Relaxed structures: Pbcm CaNb2O4(011) on Pnma BaBr2(101)

1 cell of CaNb2O4(011) on 1 of BaBr2(101), with [100] along [010]; the film is strained by −2.2% and −2.5% in the plane and +1.8% along its normal. The learned potential PET-MAD placed the film on the substrate, for up to three pairs of terminations. DFT then relaxed up to 6 Å on each side of the interface, with the rest of the substrate held and the rest of the film rigid, and the same atoms of each slab alone.

The interface (12 Ba, 24 Br, 18 Ca, 36 Nb and 72 O atoms), relaxed in r2SCAN+rVV10:
162
Lattice="4.9392 0 0 0 12.8996 0 0 0 57.6" pbc="T T F"
Br 3.712 1.483 6.677
Br 1.23 6.365 7.946
Ba 3.699 4.32 8.082
Br 3.703 9.587 8.978
Br 1.236 2.554 9.435
Ba 3.703 12.802 9.382
Ba 1.233 8.316 10.772
Br 3.702 5.56 11.06
Br 1.235 11.723 11.311
Br 3.705 1.694 12.026
Ba 1.232 3.697 12.584
Br 3.704 9.188 12.841
Br 1.235 6.607 13.78
Ba 3.704 12.119 14.151
Br 1.235 1.223 14.665
Br 3.704 4.11 15.221
Br 1.235 10.265 15.577
Ba 3.704 7.481 15.655
Ba 1.235 3.049 17.306
Br 3.704 0.266 17.384
Br 1.235 6.42 17.74
Br 3.704 9.307 18.296
Ba 1.235 11.311 18.811
Br 3.704 3.923 19.181
Br 1.235 1.342 20.12
Ba 3.751 6.831 20.408
Br 1.278 8.838 20.907
Br 3.593 11.794 21.658
Br 1.263 4.806 21.837
Ba 3.678 2.288 22.155
Br 3.848 7.905 23.473
Ba 1.086 10.609 23.562
Br 0.977 0.922 24.353
Ba 1.334 6.071 24.924
Br 3.747 3.978 24.964
Br 1.684 9.038 26.09
Nb 0.252 0.531 27.018
O 1.588 5.867 27.326
O 1.721 12.218 27.437
O 4.155 2.162 27.763
O 4.278 8.515 27.977
Ca 3.15 4.399 28.233
Ca 3.283 10.606 28.163
Nb 2.54 0.992 28.367
Nb 0.909 7.394 28.385
O 4.255 12.698 28.831
O 1.757 2.794 29.146
O 4.34 6.174 29.053
O 1.832 9.111 29.18
Nb 0.082 1.632 29.666
Nb 3.481 7.942 29.762
O 1.726 0.42 30.182
O 1.815 6.791 30.194
O 4.268 9.807 30.449
O 4.193 3.378 30.497
Nb 2.547 2.178 31.037
Ca 0.237 5.415 31.032
Ca 0.236 11.801 31.03
Nb 1.009 8.61 31.051
O 4.197 0.949 31.56
O 4.281 7.424 31.673
O 1.817 10.42 31.832
O 1.717 3.92 31.856
Nb 0.084 2.73 32.394
Nb 3.467 9.267 32.361
O 1.722 1.573 32.931
O 1.843 8.069 32.91
O 4.21 4.567 33.103
O 4.311 11.046 33.161
Ca 3.322 0.197 33.684
Nb 2.532 3.384 33.707
Ca 3.323 6.576 33.74
Nb 1.027 9.833 33.71
O 4.208 2.205 34.316
O 4.307 8.625 34.257
O 1.726 5.195 34.482
O 1.845 11.602 34.507
Nb 0.078 4.056 35.021
Nb 3.478 10.415 35.062
O 1.71 2.871 35.575
O 1.829 9.277 35.598
O 4.188 5.847 35.824
O 4.289 12.269 35.77
Ca 0.235 1.377 36.406
Nb 2.528 4.636 36.374
Ca 0.233 7.898 36.351
Nb 1.023 11.087 36.374
O 4.184 3.427 36.922
O 4.282 9.906 36.98
O 1.715 6.404 37.17
O 1.834 12.898 37.15
Nb 0.078 5.218 37.727
Nb 3.477 11.759 37.687
O 1.843 10.573 38.241
O 1.722 4.077 38.262
O 4.21 7.071 38.434
O 4.311 0.651 38.492
Ca 3.322 2.701 39.015
Nb 2.532 5.888 39.038
Nb 1.027 12.338 39.041
Ca 3.323 9.08 39.071
O 4.208 4.709 39.647
O 4.307 11.129 39.588
O 1.845 1.207 39.838
O 1.726 7.699 39.813
Nb 3.478 0.02 40.394
Nb 0.078 6.56 40.352
O 1.71 5.375 40.906
O 1.829 11.781 40.929
O 4.289 1.873 41.101
O 4.188 8.352 41.155
Nb 1.023 0.692 41.705
Ca 0.235 3.881 41.737
Nb 2.528 7.14 41.705
Ca 0.233 10.402 41.682
O 4.184 5.931 42.253
O 4.282 12.411 42.311
O 1.834 2.503 42.481
O 1.715 8.908 42.501
Nb 3.477 1.363 43.018
Nb 0.078 7.722 43.058
O 1.843 0.178 43.572
O 1.722 6.582 43.593
O 4.311 3.155 43.823
O 4.21 9.575 43.765
Ca 3.322 5.205 44.346
Nb 1.027 1.942 44.372
Nb 2.532 8.393 44.369
Ca 3.323 11.584 44.402
O 4.307 0.734 44.919
O 4.208 7.213 44.978
O 1.726 10.204 45.145
O 1.845 3.711 45.169
Nb 3.475 2.519 45.73
Nb 0.085 9.055 45.679
O 1.727 7.866 46.22
O 1.836 1.372 46.269
O 4.301 4.357 46.407
O 4.187 10.834 46.499
Ca 0.25 6.38 47.004
Nb 2.535 9.608 47.027
Ca 0.23 12.893 47.007
Nb 1.032 3.19 47.052
O 4.18 8.411 47.588
O 4.287 2.001 47.667
O 1.718 11.376 47.85
O 1.864 5.018 47.859
Nb 3.523 3.866 48.307
Nb 0.069 10.169 48.385
O 1.739 9.042 48.929
O 1.87 2.794 49.024
O 4.343 5.672 48.984
O 4.26 12.041 49.169
Nb 0.914 4.526 49.676
Nb 2.523 10.864 49.669
Ca 3.172 7.456 49.776
Ca 3.37 1.241 49.886
O 4.348 3.348 50.173
O 4.15 9.713 50.339
O 1.694 5.922 50.6
O 1.774 12.622 50.663
Nb 0.313 11.384 50.904

The slab of Pnma BaBr2(101) alone (12 Ba and 24 Br atoms), relaxed in r2SCAN+rVV10:
36
Lattice="4.9392 0 0 0 12.8996 0 0 0 33.6" pbc="T T F"
Br 3.712 1.483 6.999
Br 1.23 6.365 8.268
Ba 3.699 4.32 8.404
Br 3.703 9.587 9.3
Ba 3.703 12.802 9.704
Br 1.236 2.554 9.757
Ba 1.233 8.316 11.094
Br 3.702 5.56 11.382
Br 1.235 11.723 11.633
Br 3.705 1.694 12.348
Ba 1.232 3.697 12.906
Br 3.704 9.188 13.163
Br 1.235 6.607 14.102
Ba 3.704 12.119 14.473
Br 1.235 1.223 14.987
Br 3.704 4.11 15.543
Br 1.235 10.265 15.899
Ba 3.704 7.481 15.977
Ba 1.235 3.049 17.628
Br 3.704 0.266 17.706
Br 1.235 6.42 18.062
Br 3.704 9.307 18.618
Ba 1.235 11.311 19.133
Br 3.704 3.923 19.503
Br 1.235 1.342 20.442
Ba 3.703 6.834 20.708
Br 1.234 8.831 21.253
Br 3.705 11.698 21.972
Br 1.236 4.96 22.228
Ba 3.703 2.209 22.521
Br 3.706 7.957 23.847
Ba 1.239 10.62 23.904
Br 1.233 0.938 24.306
Ba 1.235 6.198 25.211
Br 3.708 4.152 25.342
Br 1.236 9.04 26.601

The strained slab of Pbcm CaNb2O4(011) alone (18 Ca, 36 Nb and 72 O atoms), relaxed in r2SCAN+rVV10:
126
Lattice="4.9392 0 0 0 12.8996 0 0 0 38.4" pbc="T T F"
Nb 0.217 0.372 7.308
O 1.699 5.892 7.566
O 1.654 12.067 7.646
O 4.142 2.117 7.959
O 4.286 8.434 8.09
Ca 3.152 4.348 8.419
Ca 3.312 10.556 8.386
Nb 0.905 7.244 8.546
Nb 2.531 0.946 8.553
O 4.213 12.67 9.095
O 1.843 9.021 9.232
O 1.746 2.764 9.309
O 4.333 6.125 9.263
Nb 0.067 1.614 9.854
Nb 3.482 7.915 9.916
O 1.709 0.401 10.389
O 1.81 6.767 10.381
O 4.256 9.792 10.585
O 4.182 3.371 10.667
Nb 2.533 2.166 11.206
Ca 0.23 5.407 11.238
Nb 1.001 8.602 11.19
Ca 0.219 11.797 11.221
O 4.185 0.946 11.745
O 4.272 7.429 11.833
O 1.707 3.913 12.02
O 1.812 10.415 11.98
Nb 3.454 9.263 12.515
Nb 0.072 2.725 12.562
O 1.71 1.57 13.092
O 1.83 8.066 13.071
O 4.197 4.564 13.264
O 4.298 11.043 13.322
Ca 3.309 0.194 13.845
Nb 2.52 3.381 13.868
Ca 3.31 6.573 13.901
Nb 1.015 9.83 13.871
O 4.294 8.622 14.418
O 4.195 2.202 14.477
O 1.714 5.192 14.643
O 1.833 11.599 14.668
Nb 0.066 4.053 15.181
Nb 3.466 10.412 15.223
O 1.697 2.868 15.736
O 1.817 9.274 15.758
O 4.276 12.266 15.931
O 4.176 5.844 15.985
Nb 2.516 4.633 16.535
Ca 0.22 7.895 16.512
Nb 1.011 11.084 16.535
Ca 0.223 1.374 16.567
O 4.172 3.424 17.083
O 4.27 9.903 17.141
O 1.702 6.401 17.331
O 1.821 12.895 17.311
Nb 3.465 11.756 17.848
Nb 0.066 5.215 17.888
O 1.71 4.074 18.423
O 1.83 10.57 18.402
O 4.197 7.068 18.595
O 4.298 0.647 18.653
Ca 3.309 2.698 19.176
Nb 2.52 5.885 19.199
Ca 3.31 9.077 19.232
Nb 1.015 12.335 19.202
O 4.294 11.126 19.749
O 4.195 4.706 19.808
O 1.833 1.204 19.999
O 1.714 7.696 19.974
Nb 0.066 6.557 20.512
Nb 3.466 0.017 20.554
O 1.697 5.372 21.067
O 1.817 11.778 21.09
O 4.276 1.87 21.262
O 4.176 8.348 21.316
Ca 0.22 10.399 21.843
Nb 1.011 0.689 21.866
Ca 0.223 3.878 21.898
Nb 2.516 7.137 21.866
O 4.172 5.928 22.414
O 4.27 12.407 22.472
O 1.821 2.5 22.642
O 1.702 8.905 22.662
Nb 3.465 1.36 23.179
Nb 0.066 7.719 23.219
O 1.83 0.175 23.733
O 1.71 6.578 23.754
O 4.197 9.572 23.926
O 4.298 3.152 23.984
Nb 1.015 1.939 24.533
Ca 3.309 5.202 24.507
Nb 2.52 8.39 24.53
Ca 3.31 11.581 24.563
O 4.294 0.731 25.08
O 4.195 7.21 25.139
O 1.833 3.708 25.33
O 1.714 10.201 25.305
Nb 0.073 9.052 25.84
Nb 3.463 2.515 25.891
O 1.823 1.369 26.429
O 1.715 7.863 26.381
O 4.288 4.354 26.569
O 4.174 10.831 26.66
Nb 1.02 3.187 27.213
Ca 0.237 6.377 27.165
Nb 2.523 9.605 27.188
Ca 0.217 12.89 27.168
O 4.167 8.408 27.749
O 4.275 1.998 27.828
O 1.851 5.015 28.02
O 1.705 11.372 28.011
Nb 3.511 3.863 28.468
Nb 0.057 10.166 28.546
O 4.33 5.669 29.145
O 1.727 9.039 29.09
O 1.858 2.791 29.185
O 4.247 12.038 29.33
Nb 0.902 4.523 29.837
Nb 2.511 10.861 29.83
Ca 3.16 7.453 29.938
Ca 3.358 1.238 30.047
O 4.336 3.345 30.334
O 4.138 9.71 30.5
O 1.682 5.919 30.761
O 1.762 12.619 30.824
Nb 0.3 11.38 31.065

The interface (12 Ba, 24 Br, 18 Ca, 36 Nb and 72 O atoms), relaxed in r2SCAN+rVV10:
162
Lattice="4.9392 0 0 0 12.8996 0 0 0 60.48" pbc="T T F"
Br 3.707 1.007 7.752
Ba 1.234 0.274 9.547
Br 3.698 10.559 9.915
Br 3.7 6.68 10.654
Ba 1.225 8.812 11.324
Br 3.704 1.655 11.543
Br 1.236 11.82 12.611
Ba 3.705 4.453 13.066
Br 1.235 6.423 13.496
Br 3.705 9.326 14.067
Br 1.236 2.619 14.421
Ba 3.704 12.746 14.467
Ba 1.235 8.314 16.118
Br 3.704 5.53 16.196
Br 1.235 11.685 16.552
Br 3.704 1.673 17.108
Ba 1.235 3.676 17.622
Br 3.704 9.188 17.993
Br 1.235 6.607 18.932
Ba 3.704 12.119 19.303
Br 1.235 1.223 19.817
Br 3.704 4.11 20.373
Br 1.235 10.265 20.729
Ba 3.704 7.481 20.807
Ba 1.171 2.973 22.483
Br 3.644 0.261 22.568
Br 1.247 6.412 22.848
Br 3.77 9.388 23.48
Ba 1.29 11.391 24.12
Br 3.636 3.854 24.27
Br 0.801 1.344 25.436
Ba 3.969 6.774 25.417
Br 1.383 8.72 26.1
Br 1.64 5.243 26.85
Br 2.668 11.67 27.286
Ba 3.172 2.329 27.4
Nb 1.513 9.192 28.708
O 0.118 3.563 28.79
O 0.072 10.383 29.178
O 2.135 1.257 29.516
O 2.426 7.558 29.502
Ca 1.347 5.478 29.773
Nb 4.115 8.722 30.026
Ca 1.381 12.064 30.008
Nb 0.612 2.407 30.181
O 2.412 9.949 30.51
O 4.723 0.579 30.795
O 2.18 3.575 30.777
O 4.895 6.952 30.837
Nb 3.046 1.702 31.392
Nb 1.584 8.163 31.39
O 4.855 9.322 31.882
O 4.693 2.867 31.97
O 2.369 6.36 32.127
O 2.249 12.769 32.154
Ca 3.244 10.725 32.641
Nb 0.597 1.074 32.749
Nb 4.04 7.522 32.717
Ca 3.19 4.359 32.76
O 2.248 2.289 33.312
O 2.368 8.719 33.303
O 4.838 5.729 33.516
O 4.711 12.202 33.527
Nb 1.548 6.882 34.036
Nb 3.087 0.502 34.078
O 4.728 1.665 34.613
O 4.848 8.069 34.592
O 2.377 5.091 34.843
O 2.276 11.571 34.785
Ca 1.388 3.041 35.366
Nb 4.033 6.304 35.392
Ca 1.389 9.562 35.422
Nb 0.599 12.753 35.389
O 2.373 7.512 35.939
O 2.274 1.033 35.998
O 4.851 4.535 36.189
O 4.732 10.942 36.164
Nb 1.545 5.722 36.744
Nb 3.084 12.082 36.703
O 4.715 0.367 37.257
O 4.835 6.86 37.28
O 2.355 3.869 37.452
O 2.255 10.29 37.506
Ca 3.238 8.239 38.033
Ca 3.241 1.861 38.088
Nb 4.029 5.05 38.056
Nb 0.595 11.502 38.056
O 2.251 12.71 38.604
O 2.349 6.231 38.662
O 4.839 3.239 38.832
O 4.72 9.734 38.852
Nb 1.544 4.379 39.369
Nb 3.084 10.92 39.409
O 4.848 5.564 39.923
O 4.728 12.06 39.944
O 2.276 9.066 40.116
O 2.377 2.587 40.174
Ca 1.388 0.537 40.697
Nb 4.033 3.8 40.723
Nb 0.599 10.249 40.72
Ca 1.389 7.057 40.753
O 2.373 5.008 41.27
O 2.274 11.428 41.329
O 4.851 2.031 41.52
O 4.732 8.438 41.495
Nb 3.084 9.577 42.033
Nb 1.545 3.218 42.075
O 4.835 4.356 42.611
O 4.715 10.762 42.587
O 2.355 1.364 42.783
O 2.255 7.786 42.837
Nb 4.029 2.546 43.387
Ca 3.238 5.735 43.364
Nb 0.595 8.997 43.387
Ca 3.241 12.256 43.419
O 2.251 10.206 43.935
O 2.349 3.727 43.993
O 4.839 0.735 44.163
O 4.72 7.229 44.183
Nb 1.544 1.874 44.7
Nb 3.084 8.415 44.74
O 4.848 3.06 45.254
O 4.728 9.556 45.275
O 2.276 6.562 45.447
O 2.377 0.083 45.505
Ca 1.388 10.932 46.028
Nb 4.033 1.295 46.054
Ca 1.389 4.553 46.084
Nb 0.599 7.745 46.051
O 2.373 2.504 46.601
O 2.274 8.924 46.66
O 4.732 5.934 46.826
O 4.851 12.426 46.851
Nb 1.553 0.711 47.407
Nb 3.085 7.093 47.36
O 4.856 1.866 47.928
O 4.718 8.282 47.92
O 2.245 5.31 48.141
O 2.38 11.772 48.135
Nb 4.063 0.065 48.722
Ca 3.23 3.237 48.671
Nb 0.581 6.508 48.711
Ca 3.255 9.77 48.777
O 2.382 1.227 49.323
O 2.231 7.731 49.272
O 4.68 4.743 49.552
O 4.884 11.144 49.572
Nb 3.02 5.929 50.027
Nb 1.594 12.314 50.041
O 4.903 0.617 50.594
O 2.221 4.077 50.62
O 4.696 6.972 50.679
O 2.407 10.532 50.953
Nb 0.688 5.163 51.333
Ca 1.317 8.457 51.348
Nb 4.111 11.759 51.419
Ca 1.498 2.112 51.567
O 2.13 6.399 51.858
O 2.456 0.03 51.968
O 0.204 3.737 52.376
O 0.058 10.056 52.419
Nb 1.433 11.347 52.71

The strained slab of Pbcm CaNb2O4(011) alone (18 Ca, 36 Nb and 72 O atoms), relaxed in r2SCAN+rVV10:
126
Lattice="4.9392 0 0 0 12.8996 0 0 0 38.4" pbc="T T F"
Nb 1.5 9.146 7.209
O 0.246 3.827 7.439
O 0.121 10.413 7.487
O 2.448 7.525 8.027
O 2.135 1.197 8.065
Ca 1.457 5.466 8.328
Nb 4.091 8.722 8.495
Nb 0.661 2.44 8.567
Ca 1.307 12.053 8.577
O 2.413 9.943 8.976
O 4.688 0.597 9.253
O 2.198 3.515 9.3
O 4.897 6.969 9.321
Nb 3.014 1.679 9.869
Nb 1.577 8.173 9.882
O 4.674 2.863 10.367
O 4.857 9.359 10.354
O 2.365 6.363 10.615
O 2.227 12.766 10.652
Ca 3.244 10.73 11.143
Nb 0.575 1.096 11.209
Ca 3.218 4.352 11.244
Nb 4.04 7.539 11.194
O 2.236 2.296 11.788
O 2.364 8.731 11.787
O 4.836 5.741 11.996
O 4.703 12.22 12.002
Nb 1.542 6.893 12.518
Nb 3.076 0.515 12.559
O 4.72 1.679 13.091
O 4.841 8.083 13.07
O 2.37 5.106 13.321
O 2.269 11.585 13.263
Ca 1.381 3.055 13.844
Nb 4.026 6.318 13.87
Ca 1.382 9.576 13.9
Nb 0.591 12.767 13.867
O 2.366 7.526 14.417
O 2.267 1.047 14.476
O 4.724 10.957 14.642
O 4.844 4.55 14.667
Nb 1.538 5.737 15.222
Nb 3.076 12.096 15.18
O 4.708 0.381 15.735
O 4.827 6.874 15.758
O 2.348 3.883 15.93
O 2.247 10.304 15.984
Nb 4.022 5.064 16.534
Ca 3.231 8.254 16.511
Nb 0.588 11.516 16.534
Ca 3.233 1.875 16.566
O 2.341 6.245 17.14
O 2.244 12.725 17.082
O 4.832 3.253 17.31
O 4.713 9.748 17.33
Nb 1.536 4.393 17.847
Nb 3.077 10.934 17.887
O 4.841 5.578 18.401
O 4.72 12.074 18.422
O 2.269 9.081 18.594
O 2.37 2.601 18.652
Ca 1.381 0.551 19.175
Nb 4.026 3.814 19.201
Ca 1.382 7.071 19.231
Nb 0.591 10.263 19.198
O 2.366 5.022 19.748
O 2.267 11.442 19.807
O 4.844 2.045 19.998
O 4.724 8.452 19.973
Nb 3.076 9.591 20.512
Nb 1.538 3.232 20.553
O 4.827 4.37 21.089
O 4.708 10.776 21.066
O 2.348 1.378 21.261
O 2.247 7.8 21.315
Ca 3.231 5.749 21.842
Nb 4.022 2.56 21.865
Nb 0.588 9.011 21.865
Ca 3.233 12.27 21.897
O 2.244 10.22 22.413
O 2.341 3.741 22.471
O 4.832 0.749 22.641
O 4.713 7.243 22.661
Nb 1.536 1.888 23.178
Nb 3.077 8.43 23.218
O 4.841 3.074 23.732
O 4.72 9.57 23.753
O 2.269 6.576 23.925
O 2.37 0.097 23.983
Nb 4.026 1.309 24.532
Nb 0.591 7.759 24.529
Ca 1.381 10.946 24.506
Ca 1.382 4.567 24.562
O 2.366 2.518 25.079
O 2.267 8.938 25.138
O 4.724 5.948 25.304
O 4.844 12.441 25.329
Nb 3.078 7.107 25.838
Nb 1.546 0.726 25.885
O 4.849 1.88 26.406
O 4.71 8.296 26.398
O 2.237 5.324 26.619
O 2.373 11.787 26.613
Ca 3.222 3.251 27.149
Nb 4.055 0.079 27.2
Nb 0.573 6.523 27.189
Ca 3.248 9.784 27.255
O 2.375 1.241 27.801
O 2.224 7.745 27.75
O 4.673 4.757 28.03
O 4.877 11.158 28.05
Nb 3.013 5.943 28.505
Nb 1.587 12.328 28.519
O 4.896 0.631 29.072
O 2.214 4.091 29.098
O 4.689 6.986 29.157
O 2.4 10.546 29.431
Nb 0.68 5.177 29.811
Ca 1.31 8.471 29.826
Nb 4.104 11.774 29.897
Ca 1.49 2.126 30.045
O 2.123 6.413 30.335
O 2.449 0.044 30.446
O 0.197 3.752 30.854
O 0.05 10.071 30.897
Nb 1.426 11.361 31.188

The interface (12 Ba, 24 Br, 18 Ca, 36 Nb and 72 O atoms), relaxed in r2SCAN+rVV10:
162
Lattice="4.9392 0 0 0 12.8996 0 0 0 57.6" pbc="T T F"
Br 3.712 1.483 6.57
Br 1.23 6.365 7.839
Ba 3.699 4.32 7.975
Br 3.703 9.587 8.871
Br 1.236 2.554 9.329
Ba 3.703 12.802 9.276
Ba 1.233 8.316 10.666
Br 3.702 5.56 10.954
Br 1.235 11.723 11.205
Br 3.705 1.694 11.92
Ba 1.232 3.697 12.478
Br 3.704 9.188 12.735
Br 1.235 6.607 13.674
Ba 3.704 12.119 14.045
Br 1.235 1.223 14.559
Br 3.704 4.11 15.115
Ba 3.704 7.481 15.549
Br 1.235 10.265 15.471
Ba 1.235 3.049 17.2
Br 3.704 0.266 17.278
Br 1.235 6.42 17.634
Br 3.704 9.307 18.19
Ba 1.235 11.311 18.704
Br 3.704 3.923 19.075
Br 1.235 1.342 20.014
Ba 3.733 6.911 20.317
Br 1.278 8.915 20.959
Br 3.884 11.783 21.646
Br 1.202 4.886 21.679
Ba 3.632 2.24 21.925
Br 3.729 7.906 23.473
Br 1.053 1.173 23.864
Ba 1.779 10.867 23.888
Ba 0.955 5.931 24.693
Br 3.463 3.93 24.757
O 2.602 12.108 25.916
Br 1.96 8.671 26.336
Nb 1.211 0.459 26.597
O 2.525 1.751 27.113
O 0.426 5.256 27.255
O 0.204 11.635 27.291
Ca 4.195 3.166 27.684
Nb 3.512 12.827 27.772
Ca 4.332 9.606 27.943
Nb 1.813 6.397 28.034
O 0.204 1.1 28.402
O 0.346 7.687 28.632
O 2.767 4.69 28.672
O 2.713 11.023 28.662
Nb 4.371 5.89 29.188
Nb 1.035 12.186 29.171
O 2.668 0.484 29.677
O 2.756 6.986 29.811
O 0.251 4.013 29.912
O 0.196 10.419 30.003
Ca 1.168 1.992 30.497
Nb 3.479 11.647 30.525
Nb 1.937 5.178 30.562
Ca 1.175 8.374 30.624
O 0.253 6.355 31.147
O 0.195 12.861 31.071
O 2.746 3.384 31.326
O 2.654 9.894 31.349
Nb 4.398 4.53 31.845
Nb 1.017 11.078 31.891
O 2.771 5.731 32.406
O 2.65 12.227 32.428
O 0.199 9.233 32.599
O 0.3 2.754 32.657
Ca 4.25 0.703 33.18
Nb 1.955 3.966 33.206
Ca 4.251 7.224 33.236
Nb 3.46 10.415 33.204
O 0.295 5.174 33.753
O 0.197 11.595 33.812
O 2.773 2.198 34.003
O 2.654 8.604 33.979
Nb 1.006 9.744 34.517
Nb 4.406 3.385 34.559
O 2.757 4.523 35.094
O 2.637 10.929 35.071
O 0.277 1.531 35.266
O 0.177 7.952 35.32
Ca 1.161 5.902 35.847
Nb 1.951 2.712 35.87
Nb 3.456 9.164 35.87
Ca 1.163 12.423 35.902
O 0.173 10.373 36.418
O 0.271 3.893 36.476
O 2.762 0.902 36.647
O 2.643 7.396 36.666
Nb 4.405 2.041 37.183
Nb 1.006 8.582 37.223
O 2.771 3.226 37.737
O 2.65 9.722 37.759
O 0.199 6.729 37.93
O 0.3 0.249 37.988
Nb 1.955 1.462 38.537
Nb 3.46 7.911 38.535
Ca 4.25 11.099 38.511
Ca 4.251 4.719 38.568
O 0.295 2.67 39.084
O 0.197 9.09 39.143
O 2.654 6.1 39.31
O 2.773 12.593 39.334
Nb 1.006 7.24 39.848
Nb 4.406 0.88 39.89
O 2.757 2.018 40.425
O 2.637 8.424 40.402
O 0.277 11.926 40.597
O 0.177 5.448 40.651
Nb 1.951 0.208 41.202
Ca 1.161 3.397 41.178
Nb 3.456 6.659 41.201
Ca 1.163 9.918 41.233
O 0.173 7.868 41.749
O 0.271 1.389 41.807
O 2.643 4.891 41.997
O 2.762 11.297 41.978
Nb 4.405 12.436 42.514
Nb 1.006 6.078 42.554
O 2.771 0.722 43.068
O 2.65 7.218 43.09
O 0.199 4.224 43.261
O 0.3 10.645 43.319
Ca 4.25 8.594 43.842
Ca 4.251 2.215 43.899
Nb 3.46 5.407 43.866
Nb 1.955 11.857 43.868
O 0.295 0.166 44.415
O 0.197 6.586 44.474
O 2.654 3.596 44.641
O 2.773 10.089 44.665
Nb 1.018 4.748 45.171
Nb 4.406 11.279 45.229
O 2.654 5.94 45.719
O 2.761 12.431 45.756
O 0.189 2.958 45.992
O 0.279 9.441 45.951
Ca 1.166 0.915 46.537
Nb 3.471 4.186 46.518
Ca 1.181 7.431 46.519
Nb 1.963 10.63 46.516
O 0.177 5.401 47.075
O 0.274 11.795 47.161
O 2.657 2.431 47.362
O 2.756 8.803 47.388
Nb 1.007 3.636 47.869
Nb 4.406 9.928 47.889
O 2.663 4.803 48.387
O 2.779 11.123 48.434
O 0.388 8.078 48.626
O 0.208 1.814 48.752
Nb 1.749 9.486 49.115
Nb 3.47 3.002 49.198
Ca 4.231 6.202 49.178
Ca 4.239 12.643 49.308
O 0.17 4.152 49.767
O 0.297 10.602 49.765
O 2.628 1.201 50.016
Nb 1.305 2.571 50.492
O 2.699 3.678 51.028

The strained slab of Pbcm CaNb2O4(011) alone (18 Ca, 36 Nb and 72 O atoms), relaxed in r2SCAN+rVV10:
126
Lattice="4.9392 0 0 0 12.8996 0 0 0 38.4" pbc="T T F"
O 2.558 12.151 6.706
Nb 1.215 0.402 7.276
O 2.512 1.75 7.742
O 0.327 5.164 8.015
O 0.172 11.624 8.022
Ca 4.175 3.156 8.436
Nb 3.493 12.822 8.479
Nb 1.732 6.34 8.626
Ca 4.259 9.614 8.558
O 0.184 1.102 9.082
O 0.431 7.737 9.12
O 2.716 4.663 9.348
O 2.675 11.006 9.344
Nb 4.312 5.884 9.816
Nb 1.004 12.186 9.865
O 2.64 0.491 10.369
O 2.701 6.986 10.406
O 0.201 4.015 10.591
O 0.156 10.42 10.672
Ca 1.14 2.002 11.184
Nb 1.893 5.193 11.214
Ca 1.145 8.383 11.227
Nb 3.447 11.644 11.205
O 0.164 12.861 11.749
O 0.206 6.383 11.787
O 2.709 3.401 11.993
O 2.616 9.889 12.021
Nb 4.359 4.549 12.506
Nb 0.982 11.077 12.565
O 2.735 5.74 13.072
O 2.614 12.236 13.093
O 0.264 2.763 13.323
O 0.163 9.242 13.265
Ca 4.214 0.713 13.846
Nb 1.92 3.975 13.872
Ca 4.215 7.233 13.902
Nb 3.425 10.425 13.869
O 0.26 5.184 14.419
O 0.161 11.604 14.478
O 2.618 8.614 14.644
O 2.738 2.207 14.669
Nb 4.371 3.394 15.224
Nb 0.971 9.753 15.182
O 2.602 10.938 15.736
O 2.721 4.532 15.759
O 0.242 1.54 15.931
O 0.141 7.961 15.986
Nb 1.916 2.721 16.536
Ca 1.125 5.911 16.513
Nb 3.421 9.173 16.536
Ca 1.127 12.432 16.567
O 0.236 3.902 17.142
O 0.138 10.382 17.084
O 2.726 0.911 17.312
O 2.607 7.405 17.332
Nb 4.37 2.05 17.849
Nb 0.971 8.591 17.889
O 2.735 3.236 18.403
O 2.614 9.732 18.424
O 0.163 6.738 18.596
O 0.264 0.259 18.654
Nb 1.92 1.471 19.203
Ca 4.215 4.728 19.233
Nb 3.425 7.92 19.2
Ca 4.214 11.108 19.177
O 0.26 2.679 19.75
O 0.161 9.099 19.809
O 2.618 6.109 19.975
O 2.738 12.602 20
Nb 0.971 7.249 20.514
Nb 4.371 0.889 20.555
O 2.721 2.027 21.09
O 2.602 8.433 21.067
O 0.141 5.457 21.317
O 0.242 11.935 21.263
Ca 1.125 3.406 21.844
Nb 1.916 0.217 21.867
Nb 3.421 6.669 21.867
Ca 1.127 9.928 21.899
O 0.138 7.877 22.415
O 0.236 1.398 22.473
O 2.726 11.306 22.643
O 2.607 4.901 22.663
Nb 0.971 6.087 23.22
Nb 4.37 12.445 23.18
O 2.735 0.731 23.734
O 2.614 7.227 23.755
O 0.163 4.233 23.927
O 0.264 10.654 23.985
Nb 3.425 5.416 24.531
Ca 4.214 8.603 24.508
Nb 1.92 11.866 24.534
Ca 4.215 2.224 24.564
O 0.26 0.175 25.081
O 0.161 6.595 25.14
O 2.618 3.605 25.306
O 2.738 10.098 25.331
Nb 0.982 4.757 25.837
Nb 4.371 11.288 25.895
O 2.619 5.949 26.384
O 2.726 12.441 26.421
O 0.244 9.45 26.617
O 0.153 2.967 26.658
Ca 1.131 0.924 27.203
Nb 3.436 4.195 27.184
Ca 1.146 7.44 27.184
Nb 1.928 10.639 27.182
O 0.142 5.41 27.741
O 0.239 11.804 27.826
O 2.622 2.44 28.027
O 2.72 8.812 28.053
Nb 0.972 3.645 28.535
Nb 4.371 9.937 28.555
O 2.627 4.812 29.052
O 2.743 11.133 29.099
O 0.353 8.087 29.291
O 0.173 1.823 29.418
Ca 4.196 6.211 29.843
Nb 1.713 9.495 29.78
Nb 3.434 3.011 29.863
Ca 4.204 12.652 29.974
O 0.134 4.161 30.432
O 0.262 10.611 30.43
O 2.592 1.21 30.682
Nb 1.269 2.58 31.158
O 2.664 3.688 31.693
